Relaxed surfaces of Sr2Si4Ir4LaAs4Ru4Cs (P4mm)

Miller indices refer to the conventional cell with roughly a = 4.2 Å, c = 23.0 Å. A slab's termination, or an adsorbate's site, needn't be the most stable one. Unless it was free, the lattice is the bulk crystal's, which may come from another functional.

A (001) slab (8 As, 2 Cs, 8 Ir, 2 La, 8 Ru, 8 Si and 4 Sr atoms), relaxed in r2SCAN with the first 26 atoms held:
40
Lattice="5.874 0 0 0 5.874 0 0 0 39.3485" pbc="T T F"
As 0 0 13.03
As 2.937 2.937 13.03
Sr 2.937 0 14.431
Sr 0 2.937 14.431
Si 0 0 15.977
Si 2.937 2.937 15.977
Ir 1.469 1.469 17.128
Ir 4.406 1.469 17.128
Ir 1.469 4.406 17.128
Ir 4.406 4.406 17.128
Si 2.937 0 18.361
Si 0 2.937 18.361
Sr 0 0 19.721
Sr 2.937 2.937 19.721
Si 2.937 0 21.066
Si 0 2.937 21.066
Ir 1.469 1.469 22.334
Ir 4.406 1.469 22.334
Ir 1.469 4.406 22.334
Ir 4.406 4.406 22.334
Si 0 0 23.481
Si 2.937 2.937 23.481
La 2.937 0 24.968
La 0 2.937 24.968
As 0 0 26.3
As 2.937 2.937 26.3
Cs 0 0 8.511
As 2.937 0 10.551
As 0 2.937 10.551
Ru 1.474 1.474 11.796
Ru 4.4 1.474 11.796
Ru 1.474 4.4 11.796
Ru 4.4 4.4 11.796
Ru 1.466 1.466 27.516
Ru 4.408 1.466 27.516
Ru 1.466 4.408 27.516
Ru 4.408 4.408 27.516
As 2.937 0 28.783
As 0 2.937 28.783
Cs 2.937 2.937 30.822

A (101) slab (12 As, 3 Cs, 12 Ir, 3 La, 12 Ru, 12 Si and 6 Sr atoms), relaxed in r2SCAN with the first 24 atoms held:
60
Lattice="4.1536 0 0 0 23.341 0 0 0 28.8763" pbc="T T F"
Ru 0 6.558 12.287
Si 0 18.174 12.277
As 2.077 7.801 12.512
Ir 2.077 19.307 12.482
Sr 0 21.859 12.943
Ir 2.077 1.089 13.408
As 2.077 12.469 13.356
Si 0 2.217 13.613
Ru 0 13.69 13.577
Sr 2.077 16.283 14.046
As 0 4.992 14.114
Ru 2.077 6.188 14.331
Ir 0 18.938 14.526
Si 2.077 20.151 14.745
Cs 0 9.773 14.979
Si 2.077 22.813 15.227
Ir 0 0.719 15.452
Ru 2.077 13.321 15.62
As 0 14.536 15.84
La 2.077 3.312 15.921
Ru 0 5.819 16.374
Si 0 17.435 16.365
As 2.077 7.062 16.599
Ir 2.077 18.568 16.569
Si 0 19.705 7.922
Ir 2.077 20.116 8.583
Sr 0 22.826 8.596
As 2.077 13.484 9.226
Si 0 2.832 9.364
Ir 2.077 1.887 9.582
Ru 0 14.51 9.603
Sr 2.077 17.168 9.682
As 0 5.689 9.935
Ru 2.077 6.773 10.377
Ir 0 19.786 10.487
Cs 0 10.578 10.632
Si 2.077 20.948 10.749
Si 2.077 0.176 11.191
Ir 0 1.36 11.411
Ru 2.077 14.125 11.544
La 2.077 4.058 11.645
As 0 15.361 11.81
Sr 0 21.157 17.33
As 2.077 11.685 17.393
Ir 2.077 0.476 17.455
Si 0 1.575 17.623
Ru 0 12.957 17.659
As 0 4.135 18.076
Ru 2.077 5.313 18.409
Sr 2.077 15.666 18.499
Ir 0 18.295 18.493
Si 2.077 19.093 19.023
Ir 0 0.196 19.442
Cs 0 8.767 19.448
Ru 2.077 12.556 19.584
Si 2.077 22.563 19.64
As 0 13.635 19.96
Ru 0 4.657 20.341
La 2.077 2.389 20.361
As 2.077 5.632 20.893

A (113) slab (16 As, 4 Cs, 16 Ir, 4 La, 16 Ru, 16 Si and 8 Sr atoms), relaxed in r2SCAN with the first 30 atoms held:
80
Lattice="5.874 0 0 2.937 24.6005 0 0 0 28.2032" pbc="T T F"
Ir 1.469 0.858 11.892
Ir 4.406 0.858 11.892
As 2.937 5.087 11.942
Sr 2.937 22.493 12.328
As 5.874 15.194 12.674
As 5.874 7.401 12.83
Ir 4.406 19.546 12.77
Ir 7.343 19.546 12.77
Si 5.874 23.749 12.81
Sr 2.937 16.502 13.175
Ru 4.406 13.515 13.602
Ru 7.343 13.515 13.602
Si 5.874 1.403 13.674
Ru 1.469 5.696 13.749
Ru 4.406 5.696 13.749
Cs 2.937 9.623 13.682
Si 5.874 17.945 13.729
La 2.937 2.791 14.207
As 5.874 11.83 14.529
Si 2.937 20.172 14.583
Ir 4.406 24.406 14.635
Ir 7.343 24.406 14.635
As 5.874 4.035 14.684
Sr 5.874 21.441 15.07
As 2.937 14.142 15.416
Ir 4.406 18.494 15.512
Ir 7.343 18.494 15.512
As 2.937 6.349 15.572
Si 2.937 22.697 15.552
Sr 5.874 15.45 15.917
Si 5.874 3.502 8.176
Ru 1.505 7.527 8.304
Ru 4.369 7.527 8.304
La 2.937 5.109 8.454
As 5.874 5.953 9.178
Si 2.937 22.277 9.2
Sr 5.874 23.66 9.241
Ir 1.45 2.081 9.287
Ir 4.424 2.081 9.287
Si 5.874 0.325 10.036
As 2.937 8.369 9.996
As 2.937 16.261 9.964
Cs 5.874 10.839 10.195
Sr 5.874 17.693 10.163
Ir 4.404 20.768 10.166
Ir 7.344 20.768 10.166
Ru 4.434 14.676 10.918
Ru 7.314 14.676 10.918
Si 2.937 19.082 10.93
Si 2.937 2.504 10.997
Ru 1.453 6.716 10.99
Ru 4.421 6.716 10.99
La 5.874 3.805 11.442
As 2.937 12.968 11.732
Si 5.874 21.277 11.885
Si 2.937 0.347 16.448
Cs 5.874 8.56 16.432
Ru 4.423 12.508 16.373
Ru 7.325 12.508 16.373
Si 2.937 16.821 16.39
Ru 1.497 4.593 16.509
Ru 4.377 4.593 16.509
As 2.937 10.703 17.101
La 5.874 1.486 17.203
Ir 4.421 23.263 17.248
Ir 7.327 23.263 17.248
As 2.937 2.847 17.428
Si 5.874 19.031 17.36
Ir 4.41 17.305 18.096
Ir 7.338 17.305 18.096
As 5.874 5.201 18.186
As 5.874 13.11 18.227
Sr 2.937 20.354 18.176
Si 5.874 21.75 18.229
Ru 1.624 11.43 18.964
Ru 4.25 11.43 18.964
Sr 2.937 14.444 18.971
Si 5.874 15.875 19.122
Cs 2.937 7.507 19.491
As 5.874 9.998 19.887

A (102) slab (12 As, 3 Cs, 12 Ir, 3 La, 12 Ru, 12 Si and 6 Sr atoms), relaxed in r2SCAN with the first 20 atoms held:
60
Lattice="4.1536 0 0 0 24.4246 0 0 0 27.4907" pbc="T T F"
As 0 4.77 12.096
Si 2.077 23.567 12.269
Ru 2.077 5.914 12.51
Si 0 18.075 12.491
As 2.077 12.269 12.6
Ir 0 0.334 12.7
Ir 2.077 19.157 12.882
Ru 0 13.436 13.022
La 2.077 2.811 13.596
Cs 0 9.339 13.748
Sr 0 21.595 13.764
Sr 2.077 15.914 13.918
Ru 0 5.208 14.463
Ir 2.077 24.052 14.653
Ir 0 18.451 14.835
As 2.077 6.395 14.892
Si 0 0.706 15.043
Ru 2.077 12.73 14.975
Si 2.077 19.611 15.255
As 0 13.891 15.395
As 0 6.301 8.103
Si 2.077 1.278 8.3
Si 0 20.116 8.446
Ru 2.077 7.309 8.724
As 2.077 13.916 8.689
Ir 0 1.818 8.97
Ru 0 14.865 9.232
Ir 2.077 20.422 9.164
La 2.077 4.27 9.294
Sr 0 23.111 9.528
Cs 0 10.831 9.572
Sr 2.077 17.413 9.773
Ru 0 6.593 10.526
Ir 2.077 1.109 10.824
As 2.077 7.806 11.026
Ir 0 19.942 11.001
Ru 2.077 14.184 11.083
Si 0 2.165 11.229
Si 2.077 21.042 11.42
As 0 15.356 11.547
As 0 3.274 15.889
Si 2.077 22.161 16.115
Si 0 16.631 16.317
Ru 2.077 4.402 16.387
As 2.077 10.799 16.416
Ir 0 23.272 16.525
Ir 2.077 17.671 16.709
Ru 0 12.004 16.911
La 2.077 1.378 17.835
Cs 0 7.655 18.009
Sr 0 20.145 17.958
Sr 2.077 14.445 18.115
Ru 0 3.557 18.206
Ir 2.077 22.854 18.374
Ir 0 17.138 18.569
Ru 2.077 11.25 18.729
As 2.077 4.425 18.908
Si 0 23.15 19.107
As 0 12.233 19.301
Si 2.077 17.442 19.278

A (100) slab (12 As, 3 Cs, 12 Ir, 3 La, 12 Ru, 12 Si and 6 Sr atoms), relaxed in r2SCAN with the first 20 atoms held:
60
Lattice="4.1536 0 0 0 22.9685 0 0 0 26.7639" pbc="T T F"
Ir 2.077 2.609 12.344
Si 0 3.756 12.344
As 0 6.575 12.344
Ru 2.077 7.791 12.344
Cs 0 11.434 12.344
Ru 2.077 15.039 12.344
As 0 16.274 12.344
Si 0 19.22 12.344
Ir 2.077 20.372 12.344
Sr 0 22.964 12.344
Si 2.077 1.341 14.42
Ir 0 2.609 14.42
La 2.077 5.243 14.42
Ru 0 7.791 14.42
As 2.077 9.054 14.42
As 2.077 13.798 14.42
Ru 0 15.039 14.42
Sr 2.077 17.674 14.42
Ir 0 20.372 14.42
Si 2.077 21.605 14.42
Sr 0 0.064 7.901
Si 0 19.715 7.919
Si 0 3.542 8.028
As 0 6.408 8.043
Cs 0 11.435 8.099
As 0 16.173 8.112
Ru 2.077 7.569 8.304
Ru 2.077 15.041 8.299
Ir 2.077 2.658 8.422
Ir 2.077 20.453 8.382
Sr 2.077 17.762 10.039
La 2.077 5.167 10.07
Ru 0 7.678 10.2
As 2.077 8.966 10.219
Si 2.077 1.303 10.33
Ir 0 2.503 10.327
As 2.077 13.762 10.291
Ru 0 15.055 10.256
Ir 0 20.494 10.31
Si 2.077 21.681 10.344
Ir 2.077 2.72 16.439
Si 0 3.838 16.401
As 0 6.439 16.396
As 0 16.397 16.429
Si 0 19.152 16.424
Ir 2.077 20.274 16.439
Ru 2.077 7.657 16.512
Ru 2.077 15.127 16.493
Sr 0 0.041 16.832
Cs 0 11.304 17.046
Ir 0 2.824 18.444
Ir 0 20.323 18.398
Ru 0 7.361 18.53
Ru 0 15.233 18.484
As 2.077 14.152 18.692
Si 2.077 1.92 18.817
Si 2.077 21.134 18.823
As 2.077 8.422 18.895
Sr 2.077 17.839 18.885
La 2.077 5.141 18.96

A (201) slab (20 As, 5 Cs, 20 Ir, 5 La, 20 Ru, 20 Si and 10 Sr atoms), relaxed in r2SCAN with the first 36 atoms held:
100
Lattice="4.1536 0 0 0 46.1244 0 0 0 26.5074" pbc="T T F"
Si 2.077 24.024 11.418
Ir 2.077 2.224 11.532
Ir 0 25.286 11.532
Si 0 3.366 11.635
La 2.077 27.91 11.769
As 0 6.174 11.889
Ru 2.077 7.385 11.999
Ru 0 30.448 11.999
As 2.077 31.705 12.112
Cs 0 11.013 12.327
As 2.077 36.43 12.54
Ru 2.077 14.604 12.651
Ru 0 37.666 12.651
As 0 15.834 12.763
Sr 2.077 40.291 12.889
Si 0 18.768 13.028
Ir 2.077 19.915 13.132
Ir 0 42.977 13.132
Si 2.077 44.205 13.243
Sr 0 22.497 13.365
Si 2.077 0.775 13.486
Ir 0 2.037 13.6
Ir 2.077 25.099 13.6
Si 0 26.241 13.704
La 2.077 4.661 13.838
As 0 29.049 13.957
Ru 0 7.198 14.067
Ru 2.077 30.261 14.067
As 2.077 8.456 14.181
Cs 0 33.888 14.395
As 2.077 13.18 14.608
Ru 0 14.417 14.72
Ru 2.077 37.479 14.72
As 0 38.709 14.831
Sr 2.077 17.041 14.957
Si 0 41.643 15.096
Cs 0 11.385 8.215
As 2.077 37.15 8.325
As 0 16.059 8.523
Sr 2.077 40.833 8.451
Ru 2.077 14.914 8.625
Si 0 19.72 8.637
Ru 0 38.21 8.633
Si 2.077 44.082 8.784
Sr 0 23.001 8.936
Si 2.077 1.789 9.051
Ir 0 43.253 9.149
Ir 2.077 20.385 9.178
La 2.077 5.069 9.39
Ir 0 2.614 9.518
Si 0 26.605 9.455
As 2.077 8.45 9.659
Ir 2.077 25.607 9.682
As 0 29.316 9.778
Ru 0 7.367 9.919
Cs 0 34.35 10.005
Ru 2.077 30.462 10.091
As 2.077 13.491 10.513
Ru 0 14.793 10.576
Sr 2.077 17.522 10.567
Ru 2.077 37.936 10.595
As 0 39.199 10.779
Sr 0 45.808 10.924
Si 0 41.944 11.029
Ir 0 20.224 11.106
Ir 2.077 43.064 11.106
Si 2.077 21.397 11.254
Ir 0 19.807 15.164
Ir 2.077 42.747 15.173
Si 2.077 20.993 15.262
Si 2.077 23.599 15.486
Ir 2.077 1.963 15.62
Ir 0 24.795 15.598
Si 0 3.081 15.682
Sr 0 45.402 15.772
As 0 5.675 15.911
Ru 2.077 6.879 16.145
La 2.077 27.431 16.073
Ru 0 29.877 16.208
As 2.077 31.127 16.334
Ru 2.077 14.35 16.665
Ru 0 37.35 16.732
As 2.077 36.249 16.784
Cs 0 10.411 16.867
As 0 15.51 16.907
Ir 2.077 19.497 17.044
Ir 0 42.604 17.156
Si 0 18.571 17.318
Sr 2.077 40.036 17.298
Ir 2.077 24.752 17.515
Ir 0 1.896 17.632
Si 2.077 43.387 17.63
Sr 0 22.07 17.747
Si 2.077 0.964 17.922
Si 0 25.622 17.975
Ru 0 6.398 18.119
Ru 2.077 29.568 18.105
As 0 28.377 18.224
La 2.077 4.155 18.363
As 2.077 7.42 18.585

A (201) slab (20 As, 5 Cs, 20 Ir, 5 La, 20 Ru, 20 Si and 10 Sr atoms), relaxed in r2SCAN with the first 36 atoms held:
100
Lattice="4.1536 0 0 0 46.1244 0 0 0 26.5088" pbc="T T F"
Si 0 26.241 11.422
La 2.077 4.661 11.556
As 0 29.049 11.676
Ru 0 7.198 11.786
Ru 2.077 30.261 11.786
As 2.077 8.456 11.9
Cs 0 33.888 12.114
As 2.077 13.18 12.327
Ru 0 14.417 12.438
Ru 2.077 37.479 12.438
As 0 38.709 12.55
Sr 2.077 17.041 12.676
Si 0 41.643 12.815
Ir 0 19.728 12.919
Ir 2.077 42.79 12.919
Si 2.077 20.956 13.03
Sr 0 45.372 13.152
Si 2.077 23.65 13.273
Ir 2.077 1.85 13.387
Ir 0 24.912 13.387
Si 0 2.992 13.491
La 2.077 27.536 13.625
As 0 5.8 13.745
Ru 2.077 7.011 13.854
Ru 0 30.073 13.854
As 2.077 31.331 13.968
Cs 0 10.639 14.182
As 2.077 36.056 14.395
Ru 2.077 14.23 14.507
Ru 0 37.292 14.507
As 0 15.46 14.618
Sr 2.077 39.917 14.744
Si 0 18.394 14.883
Ir 2.077 19.541 14.987
Ir 0 42.603 14.987
Si 2.077 43.831 15.098
As 2.077 13.912 8.106
Sr 2.077 17.603 8.237
Ru 0 14.973 8.412
Ru 2.077 38.208 8.363
As 0 39.415 8.364
Si 0 42.262 8.537
Si 2.077 20.856 8.583
Sr 0 45.783 8.775
Ir 0 20.021 8.945
Si 2.077 24.632 8.857
Ir 2.077 43.144 8.986
La 2.077 27.888 9.145
Si 0 3.28 9.273
Ir 0 25.473 9.309
Ir 2.077 2.306 9.503
As 2.077 31.266 9.48
As 0 6.044 9.581
Ru 0 30.192 9.692
Cs 0 11.104 9.786
Ru 2.077 7.195 9.883
As 2.077 36.667 10.148
Ru 0 37.897 10.306
Ru 2.077 14.688 10.378
Sr 2.077 40.416 10.545
As 0 15.948 10.564
Sr 0 22.566 10.73
Si 0 18.697 10.815
Ir 2.077 19.817 10.897
Ir 0 43.083 10.909
Si 2.077 44.26 11.022
Si 2.077 0.75 11.25
Ir 2.077 25.157 11.34
Ir 0 1.948 11.367
Si 2.077 0.354 15.283
Ir 0 1.551 15.394
Ir 2.077 24.837 15.409
Si 0 25.954 15.471
Sr 0 22.156 15.567
As 0 28.551 15.698
La 2.077 4.194 15.887
Ru 2.077 29.756 15.932
Ru 0 6.711 15.98
As 2.077 8 16.071
Ru 0 14.069 16.511
Ru 2.077 37.22 16.457
As 2.077 12.949 16.601
Cs 0 33.28 16.646
As 0 38.379 16.702
Ir 2.077 42.32 16.865
Ir 0 19.345 16.953
Sr 2.077 16.76 17.066
Si 0 41.366 17.12
Ir 2.077 1.511 17.312
Si 2.077 20.139 17.428
Ir 0 24.769 17.421
Sr 0 44.938 17.532
Si 2.077 23.839 17.714
Si 0 2.363 17.768
Ru 2.077 6.435 17.856
Ru 0 29.277 17.905
As 0 5.253 18.006
La 2.077 27.033 18.14
Cs 0 10.151 18.247
As 2.077 30.301 18.369

A (113) slab (16 As, 4 Cs, 16 Ir, 4 La, 16 Ru, 16 Si and 8 Sr atoms), relaxed in r2SCAN with the first 33 atoms held:
80
Lattice="5.874 0 0 2.937 24.6005 0 0 0 27.4497" pbc="T T F"
As 2.937 12.038 11.765
As 2.937 4.246 11.921
Ir 4.406 16.39 11.861
Ir 7.343 16.39 11.861
Si 2.937 20.593 11.901
Sr 5.874 13.346 12.266
Ru 1.469 10.36 12.694
Ru 4.406 10.36 12.694
Ru 1.469 2.54 12.84
Ru 4.406 2.54 12.84
Cs 5.874 6.467 12.773
Si 2.937 14.789 12.82
Si 5.874 22.847 12.766
La 2.937 24.236 13.298
As 2.937 8.674 13.62
Si 5.874 17.016 13.674
Ir 4.406 21.25 13.726
Ir 7.343 21.25 13.726
As 2.937 0.879 13.775
Sr 2.937 18.285 14.161
As 5.874 10.987 14.507
Ir 4.406 15.338 14.604
Ir 7.343 15.338 14.604
Si 5.874 19.541 14.643
As 5.874 3.194 14.663
Sr 2.937 12.294 15.009
Ru 1.469 9.308 15.436
Ru 4.406 9.308 15.436
Cs 2.937 5.415 15.516
Si 2.937 21.795 15.508
Ru 1.469 1.489 15.582
Ru 4.406 1.489 15.582
Si 5.874 13.738 15.562
Si 5.874 19.18 8.404
Sr 2.937 20.479 8.459
As 5.874 4.801 9.139
As 5.874 13.137 9.069
Sr 2.937 14.571 9.261
Ir 4.415 17.595 9.26
Ir 7.333 17.595 9.26
Si 5.874 21.5 9.301
Cs 2.937 7.436 9.489
Si 2.937 23.852 9.937
Ru 1.494 11.536 10.011
Ru 4.38 11.536 10.011
Si 5.874 15.902 10.015
La 2.937 0.644 10.206
Ru 1.584 3.395 10.153
Ru 4.29 3.395 10.153
As 5.874 9.824 10.816
As 5.874 1.783 11.044
Si 2.937 18.088 10.958
Ir 4.394 22.28 10.975
Ir 7.354 22.28 10.975
Sr 5.874 19.303 11.513
La 5.874 23.213 16.097
As 5.874 7.505 16.189
Si 2.937 15.905 16.45
Ir 4.418 20.211 16.415
Ir 7.33 20.211 16.415
As 2.937 24.34 16.422
Ir 4.376 14.178 17.228
Ir 7.372 14.178 17.228
As 2.937 9.913 17.28
Si 2.937 18.555 17.395
As 2.937 1.977 17.472
Sr 5.874 17.082 17.462
Ru 1.311 8.256 18.046
Ru 4.563 8.256 18.046
Sr 5.874 11.293 18.027
Ru 1.448 0.215 18.211
Ru 4.426 0.215 18.211
Si 5.874 20.804 18.231
Si 2.937 12.737 18.264
Cs 5.874 4.34 18.744
As 2.937 6.848 19
La 2.937 21.841 18.96
Ir 4.354 19.316 19.096
Ir 7.394 19.316 19.096
As 5.874 23.213 19.241

A (103) slab (12 As, 3 Cs, 12 Ir, 3 La, 12 Ru, 12 Si and 6 Sr atoms), relaxed in r2SCAN with the first 27 atoms held:
60
Lattice="4.1536 0 0 0 26.1308 0 0 0 27.9611" pbc="T T F"
Cs 0 6.089 11.779
Si 0 14.914 11.841
Si 0 23.49 11.768
Ru 0 1.897 11.867
Ir 2.077 15.926 12.39
Si 2.077 20.378 12.442
As 2.077 3.007 12.469
Sr 2.077 12.564 12.929
Ir 0 21.491 13.047
As 0 25.968 13.113
Ru 2.077 9.258 13.498
Sr 0 18.205 13.626
Ru 2.077 0.906 13.693
As 0 10.343 14.087
Ir 0 14.935 14.215
La 2.077 23.807 14.303
As 2.077 7.176 14.731
Si 2.077 16.019 14.803
Ir 2.077 20.501 14.872
Ru 0 8.267 15.323
Cs 0 4.108 15.429
Si 0 21.509 15.419
Si 0 12.933 15.492
Ru 0 26.047 15.518
Ir 2.077 13.945 16.041
As 2.077 1.026 16.12
Si 2.077 18.397 16.093
Si 0 17.499 8.139
Si 2.077 23.081 8.76
Ir 2.077 17.724 8.89
Sr 2.077 14.718 9.254
As 0 1.872 9.415
Ir 0 23.461 9.499
Sr 0 20.308 9.632
Ru 2.077 11.435 10.018
Ru 2.077 2.803 10.128
La 2.077 25.86 10.296
As 0 12.506 10.408
Ir 0 16.979 10.641
As 2.077 9.291 11.089
Si 2.077 18.008 11.219
Ir 2.077 22.508 11.267
Ru 0 10.387 11.673
Ir 0 19.455 16.623
As 0 23.922 16.639
Sr 2.077 10.539 16.866
Ru 2.077 7.156 17.115
Ru 2.077 24.965 17.299
Sr 0 16.166 17.596
As 0 8.248 17.771
Ir 0 13.11 17.785
La 2.077 21.771 18.276
As 2.077 5.118 18.391
Ir 2.077 18.783 18.412
Si 2.077 13.308 18.536
Ru 0 6.124 18.816
Ru 0 23.865 18.975
Cs 0 1.732 19.241
Si 0 18.981 19.173
As 2.077 24.619 19.8

A (112) slab (16 As, 4 Cs, 16 Ir, 4 La, 16 Ru, 16 Si and 8 Sr atoms), relaxed in r2SCAN with the first 29 atoms held:
80
Lattice="5.874 0 0 0 23.7077 0 0 0 27.5556" pbc="T T F"
Sr 2.937 15.668 11.79
As 2.937 4.187 11.885
Si 0 17.166 12.173
Ir 1.469 23.688 12.325
Ir 4.406 23.688 12.325
As 0 6.589 12.499
Ru 1.469 12.751 12.56
Ru 4.406 12.751 12.56
Si 2.937 19.476 12.764
Cs 2.937 8.894 13.089
Sr 0 20.793 13.101
Si 2.937 22.096 13.434
Ru 1.469 5.001 13.609
Ru 4.406 5.001 13.609
As 0 11.184 13.675
Ir 1.469 17.917 13.881
Ir 4.406 17.917 13.881
Si 0 0.728 14.032
As 2.937 13.583 14.288
La 2.937 2.169 14.401
Sr 0 14.94 14.635
As 0 3.459 14.731
Si 2.937 16.438 15.018
Ir 1.469 22.96 15.171
Ir 4.406 22.96 15.171
As 2.937 5.861 15.345
Ru 1.469 12.023 15.405
Ru 4.406 12.023 15.405
Si 0 18.748 15.609
Ir 1.429 19.267 8.374
Ir 4.445 19.267 8.374
Si 0 2.343 8.505
La 2.937 3.604 8.739
As 2.937 15.129 8.687
Sr 0 16.51 8.685
As 0 4.865 8.927
Si 2.937 17.822 9.341
Ir 1.43 0.928 9.611
Ir 4.444 0.928 9.611
As 2.937 7.189 9.704
Sr 2.937 21.662 9.726
Cs 0 9.701 9.769
Ru 1.407 13.671 9.824
Ru 4.467 13.671 9.824
Si 0 20.195 9.936
Si 0 22.926 10.545
Ru 1.439 5.714 10.724
Ru 4.435 5.714 10.724
As 2.937 12.041 10.757
Ir 1.474 18.635 11.075
Ir 4.4 18.635 11.075
Si 2.937 1.497 11.257
La 0 2.864 11.595
As 0 14.431 11.555
Sr 2.937 20.119 15.847
Cs 0 8.123 15.974
As 2.937 10.313 16.342
Si 0 21.37 16.27
Ru 1.49 4.225 16.448
Ru 4.384 4.225 16.448
Ir 1.468 17.23 16.742
Ir 4.406 17.23 16.742
Si 2.937 23.625 16.933
As 0 12.881 17.147
As 2.937 2.559 17.506
La 0 1.33 17.768
Sr 2.937 14.307 17.781
Si 0 15.834 17.916
Ir 1.48 22.063 17.904
Ir 4.394 22.063 17.904
Ru 1.626 11.29 18.099
Ru 4.248 11.29 18.099
As 0 5.049 18.199
Si 2.937 18.195 18.317
Si 2.937 20.597 18.949
Sr 0 19.318 19.027
Ru 1.444 3.413 19.111
Ru 4.43 3.413 19.111
Cs 2.937 7.41 19.228
As 0 10 19.201

A (111) slab (16 As, 4 Cs, 16 Ir, 4 La, 16 Ru, 16 Si and 8 Sr atoms), relaxed in r2SCAN with the first 34 atoms held:
80
Lattice="5.874 0 0 2.937 23.1555 0 0 0 29.3507" pbc="T T F"
Ru 1.469 6.797 12.421
Ru 4.406 6.797 12.421
Si 5.874 18.32 12.414
Si 2.937 20.685 12.716
Sr 5.874 22.034 12.889
Si 5.874 0.213 13.059
Ru 4.406 13.986 13.34
Ru 7.343 13.986 13.34
Si 2.937 2.608 13.366
La 5.874 4.083 13.554
As 2.937 5.404 13.723
As 5.874 7.863 14.038
Ir 4.406 19.276 14.017
Ir 7.343 19.276 14.017
Cs 2.937 10.224 14.34
As 5.874 12.569 14.639
Ir 1.469 1.284 14.677
Ir 4.406 1.284 14.677
As 2.937 15.025 14.953
Sr 5.874 16.414 15.131
Ru 1.469 6.424 15.334
Ru 4.406 6.424 15.334
Si 2.937 17.948 15.327
Si 5.874 20.313 15.63
Sr 2.937 21.661 15.802
Si 5.874 22.996 15.973
Si 5.874 2.235 16.279
Ru 4.406 13.614 16.253
Ru 7.343 13.614 16.253
La 2.937 3.711 16.468
As 5.874 5.032 16.637
Ir 4.406 18.903 16.93
Ir 7.343 18.903 16.93
As 2.937 7.491 16.951
Ir 4.422 19.955 8.397
Ir 7.326 19.955 8.397
Sr 5.874 17.258 9.022
Ir 1.479 2.184 9.093
Ir 4.395 2.184 9.093
As 2.937 15.901 9.219
Si 2.937 18.615 9.539
Sr 2.937 22.5 9.509
Si 5.874 21.057 9.819
Si 2.937 0.668 10.152
La 2.937 4.352 10.271
Ru 4.464 14.578 10.517
Ru 7.284 14.578 10.517
Si 5.874 3.1 10.601
As 5.874 5.693 10.806
Cs 5.874 10.624 10.959
Ir 4.404 19.65 11.147
Ir 7.344 19.65 11.147
As 2.937 8.128 11.205
As 2.937 13.068 11.634
Ir 1.463 1.633 11.824
Ir 4.411 1.633 11.824
As 5.874 15.539 12.139
Sr 2.937 16.796 12.247
Cs 5.874 9.798 17.292
As 2.937 12.031 17.395
Ir 1.471 0.871 17.592
Ir 4.403 0.871 17.592
As 5.874 14.671 17.876
Ru 1.479 6.036 18.239
Ru 4.395 6.036 18.239
Si 5.874 17.641 18.242
Sr 2.937 16.153 18.324
Si 2.937 20.092 18.373
Si 2.937 22.531 18.696
Sr 5.874 21.267 18.934
Ru 4.248 13.212 19.02
Ru 7.5 13.212 19.02
Si 2.937 1.778 19.216
As 2.937 4.445 19.395
La 5.874 3.35 19.735
As 5.874 6.965 19.938
As 5.874 12.061 20.267
Cs 2.937 9.487 20.576
Ru 1.457 5.39 20.961
Ru 4.417 5.39 20.961
